Relaxed structures: P63/mmc C(0001) on P42/mnm TaO2(100)

8 cells of C(0001) on 3 of TaO2(100), with [11-20] along [010]; the film is strained by +0.7% and +0.6% in the plane and +0.3% along its normal. The learned potential PET-MAD placed the film on the substrate, for up to three pairs of terminations. DFT then relaxed up to 6 Å on each side of the interface, with the rest of the substrate held and the rest of the film rigid, and the same atoms of each slab alone.

The interface (C64O30Ta15), relaxed in r2SCAN+rVV10:
109
Lattice="0 4.948 0 -8.5602 0 0 0 0 40.32" pbc="T T F"
O -7.13 0.385 7.376
O -4.277 0.385 7.376
O -1.423 0.385 7.376
Ta -8.555 4.895 8.612
Ta -5.702 4.895 8.612
Ta -2.848 4.895 8.612
O -7.131 3.616 9.305
O -4.277 3.616 9.305
O -1.424 3.616 9.305
O -5.711 1.283 9.963
O -2.858 1.283 9.963
O -0.004 1.283 9.963
Ta -7.134 2.454 10.989
Ta -4.281 2.454 10.989
Ta -1.427 2.454 10.989
O -5.711 3.616 11.958
O -2.858 3.616 11.958
O -0.004 3.616 11.958
O -7.136 1.103 12.409
O -4.283 1.103 12.409
O -1.429 1.103 12.409
Ta -5.707 0 13.455
Ta -2.853 0 13.455
Ta 0 0 13.455
O -7.134 3.875 14.448
O -4.271 3.843 14.483
O -1.438 3.844 14.483
O -8.534 1.344 14.924
O -5.738 1.344 14.923
O -2.855 1.435 15.043
Ta -4.444 2.473 15.916
Ta -1.265 2.475 15.918
Ta -7.136 2.56 15.941
O -2.855 3.533 16.849
O -5.682 3.761 16.941
O -0.027 3.763 16.942
O -4.224 1.26 17.577
O -1.484 1.26 17.581
O -7.136 1.546 17.722
Ta -2.854 4.817 18.234
Ta -8.447 0.145 18.328
Ta -5.821 0.146 18.323
O -4.277 4.326 19.333
O -1.433 4.321 19.332
O -7.132 4.832 19.72
C -7.57 0.886 22.515
C -6.145 0.885 22.504
C -3.29 0.883 22.481
C -1.863 0.887 22.491
C -8.281 2.124 22.505
C -5.429 2.122 22.49
C -4.002 2.122 22.48
C -1.148 2.124 22.494
C -7.569 3.363 22.508
C -6.143 3.359 22.5
C -3.29 3.36 22.483
C -1.863 3.36 22.49
C -8.285 4.598 22.516
C -5.431 4.597 22.499
C -4.006 4.595 22.489
C -1.15 4.598 22.503
C -6.029 0.849 25.868
C -0.322 0.846 25.868
C -4.602 0.851 25.865
C -1.748 0.851 25.866
C -8.167 2.083 25.869
C -6.741 2.087 25.868
C -3.886 2.087 25.865
C -2.46 2.089 25.865
C -6.023 3.322 25.868
C -4.597 3.325 25.865
C -1.744 3.325 25.866
C -0.317 3.321 25.868
C -8.165 4.559 25.869
C -6.739 4.558 25.869
C -3.886 4.564 25.866
C -2.459 4.561 25.865
C -7.575 0.824 29.25
C -6.148 0.824 29.251
C -3.295 0.824 29.25
C -1.868 0.824 29.251
C -8.288 2.061 29.251
C -5.435 2.061 29.25
C -4.008 2.061 29.251
C -1.155 2.061 29.25
C -7.575 3.298 29.25
C -6.148 3.298 29.251
C -3.295 3.298 29.25
C -1.868 3.298 29.251
C -8.288 4.535 29.251
C -5.435 4.535 29.25
C -4.008 4.535 29.251
C -1.155 4.535 29.25
C -6.178 0.814 32.751
C -4.752 0.814 32.751
C -1.898 0.814 32.751
C -0.471 0.814 32.751
C -8.319 2.051 32.751
C -6.892 2.051 32.751
C -4.038 2.051 32.751
C -2.611 2.051 32.751
C -6.178 3.288 32.751
C -4.752 3.288 32.751
C -1.898 3.288 32.751
C -0.471 3.288 32.751
C -8.319 4.525 32.751
C -6.892 4.525 32.751
C -4.038 4.525 32.751
C -2.611 4.525 32.751

The strained slab of P63/mmc C(0001) alone (C64), relaxed in r2SCAN+rVV10:
64
Lattice="0 4.948 0 -8.5602 0 0 0 0 24" pbc="T T F"
C -7.557 0.748 6.761
C -6.131 0.748 6.76
C -3.277 0.748 6.761
C -1.851 0.748 6.76
C -8.271 1.985 6.76
C -5.417 1.985 6.76
C -3.991 1.985 6.76
C -1.137 1.985 6.76
C -7.558 3.222 6.76
C -6.13 3.222 6.76
C -3.277 3.222 6.76
C -1.851 3.222 6.759
C -8.271 4.459 6.76
C -5.417 4.459 6.76
C -3.99 4.459 6.76
C -1.137 4.459 6.761
C -6.11 0.769 10.261
C -4.683 0.769 10.261
C -1.83 0.769 10.261
C -0.403 0.769 10.261
C -8.25 2.006 10.262
C -6.823 2.006 10.261
C -3.97 2.006 10.261
C -2.543 2.006 10.261
C -6.11 3.244 10.261
C -4.683 3.243 10.261
C -1.83 3.244 10.261
C -0.403 3.243 10.261
C -8.25 4.48 10.261
C -6.823 4.481 10.261
C -3.97 4.48 10.261
C -2.543 4.481 10.261
C -7.502 0.77 13.74
C -6.075 0.77 13.741
C -3.222 0.77 13.74
C -1.795 0.77 13.741
C -8.215 2.007 13.741
C -5.362 2.007 13.74
C -3.935 2.007 13.741
C -1.082 2.007 13.74
C -7.502 3.244 13.74
C -6.075 3.244 13.741
C -3.222 3.244 13.74
C -1.795 3.244 13.741
C -8.215 4.481 13.741
C -5.362 4.481 13.74
C -3.935 4.481 13.741
C -1.082 4.481 13.74
C -6.106 0.76 17.241
C -4.679 0.76 17.241
C -1.826 0.76 17.241
C -0.399 0.76 17.241
C -8.246 1.997 17.241
C -6.819 1.997 17.241
C -3.966 1.997 17.241
C -2.539 1.997 17.241
C -6.106 3.234 17.241
C -4.679 3.234 17.241
C -1.826 3.234 17.241
C -0.399 3.234 17.241
C -8.246 4.471 17.241
C -6.819 4.471 17.241
C -3.966 4.471 17.241
C -2.539 4.471 17.241
